Relaxed crystal structures

MnO(SO4) (P4/n), relaxed in r2SCAN+U:
{"group": "P4/n", "origin": 2, "cell": {"a": 6.126, "c": 3.757}, "sites": [["Mn", "2c", 0.25, 0.25, 0.3193], ["S", "2b", 0.25, 0.75, 0.5], ["O", "2c", 0.25, 0.25, 0.7726], ["O", "8g", 0.2995, 0.5602, 0.272]]}

Ba2MnIrO6 (P-3m1), relaxed in r2SCAN+U:
{"group": "P-3m1", "cell": {"a": 5.719, "c": 5.04}, "sites": [["Ba", "2d", "1/3", "2/3", 0.7669], ["Mn", "1a", 0, 0, 0], ["Ir", "1b", 0, 0, 0.5], ["O", "6i", 0.152, 0.304, 0.2352]]}

Ba2MnTcO6 (Pnnm), relaxed in r2SCAN+U:
{"group": "Pnnm", "cell": {"a": 4.99, "b": 10.003, "c": 5.755}, "sites": [["Ba", "4g", 0.7176, 0.3331, 0], ["Mn", "2a", 0, 0, 0], ["Tc", "2d", 0, 0.5, 0.5], ["O", "4g", 0.238, 0.1517, 0], ["O", "8h", 0.237, 0.9244, 0.2278]]}

Ba2MnTcO6 (P-6m2), relaxed in r2SCAN+U:
{"group": "P-6m2", "cell": {"a": 5.761, "c": 9.941}, "sites": [["Ba", "1e", "2/3", "1/3", 0], ["Ba", "1f", "2/3", "1/3", 0.5], ["Ba", "2h", "1/3", "2/3", 0.2395], ["Mn", "2g", 0, 0, 0.1215], ["Tc", "2g", 0, 0, 0.3762], ["O", "3j", 0.1474, 0.8526, 0], ["O", "3k", 0.1594, 0.8406, 0.5], ["O", "6n", 0.8498, 0.1502, 0.2416]]}

Ba2MnTcO6 (Pmn21), relaxed in r2SCAN+U:
{"group": "Pmn2_1", "cell": {"a": 5.783, "b": 5.043, "c": 9.954}, "sites": [["Ba", "2a", 0, 0.4953, 0.3331], ["Ba", "2a", 0, 0.0178, 0.6643], ["Mn", "2a", 0, 0.6754, -0.0009], ["Tc", "2a", 0, 0.1763, 0.0002], ["O", "2a", 0, 0.9091, 0.1507], ["O", "2a", 0, 0.4356, 0.8486], ["O", "4b", 0.2247, 0.911, 0.9238], ["O", "4b", 0.2259, 0.4372, 0.0752]]}
